Relaxed point defects in TiPtSi (Pnma)

Each is one defect in a periodic cell, named by the atoms that it adds and removes. Nearby atoms may have rearranged, and its site needn't be the most stable one. Unless it was free, the lattice is the bulk crystal's, which may come from another functional.

One interstitial Se atom (Pt24SeSi24Ti24), relaxed in r2SCAN with the lattice free:
73
Lattice="6.4272 0 7.3575 0.0046 0 -14.7192 0 11.521 0" pbc="T T T"
Ti 0.314 1.291 -13.474
Ti 0.225 4.799 -13.458
Ti 0.314 8.306 -13.474
Si 1.646 2.934 -11.915
Si 1.646 6.664 -11.915
Si 1.76 10.559 -11.835
Pt 0.988 0.98 -10.606
Pt 0.988 8.618 -10.606
Pt 0.98 4.799 -10.55
Ti 3.11 2.897 -9.774
Ti 3.11 6.701 -9.774
Ti 3.071 10.559 -9.648
Si 1.684 1.021 -8.303
Si 1.707 4.799 -8.277
Si 1.684 8.577 -8.303
Pt 4.249 1.148 -7.924
Pt 4.249 8.449 -7.924
Pt 4.206 4.799 -7.842
Si 3.802 10.559 -7.019
Pt 2.282 2.902 -6.867
Pt 2.282 6.695 -6.867
Pt 1.547 10.559 -6.858
Si 4.76 2.93 -6.435
Si 4.76 6.667 -6.435
Se 5.975 10.559 -6.247
Ti 0.217 4.799 -6.085
Ti 0.146 1.138 -6.04
Ti 0.146 8.459 -6.04
Ti 3.35 0.852 -5.013
Ti 3.35 8.745 -5.013
Ti 3.416 4.799 -4.942
Si 1.611 2.894 -4.578
Si 1.611 6.703 -4.578
Si 1.46 10.559 -4.508
Pt 5.519 2.902 -4.167
Pt 5.519 6.695 -4.167
Pt 5.442 10.559 -3.896
Pt 0.966 0.992 -3.193
Pt 0.984 4.799 -3.204
Pt 0.966 8.606 -3.193
Si 4.855 1.038 -2.796
Si 4.911 4.799 -2.779
Si 4.855 8.559 -2.796
Ti 3.077 2.896 -2.411
Ti 3.077 6.702 -2.411
Ti 3.021 10.559 -2.407
Ti 6.2 10.559 -1.36
Ti 6.287 2.897 -1.286
Ti 6.287 6.701 -1.286
Si 1.726 0.965 -0.918
Si 1.725 4.799 -0.928
Si 1.726 8.633 -0.918
Pt 4.216 0.957 -0.497
Pt 4.212 4.799 -0.507
Pt 4.216 8.64 -0.497
Pt 2.336 2.911 0.47
Pt 2.336 6.687 0.47
Pt 2.383 10.559 0.522
Si 4.783 2.92 0.887
Si 4.783 6.677 0.887
Si 4.835 10.559 0.912
Ti 3.435 1.013 2.388
Ti 3.444 4.799 2.399
Ti 3.435 8.585 2.388
Pt 5.52 2.908 3.184
Pt 5.52 6.69 3.184
Pt 5.444 10.559 3.231
Si 4.914 0.996 4.545
Si 4.914 8.602 4.545
Si 4.914 4.799 4.59
Ti 6.237 10.559 6.026
Ti 6.319 2.934 6.067
Ti 6.319 6.664 6.067
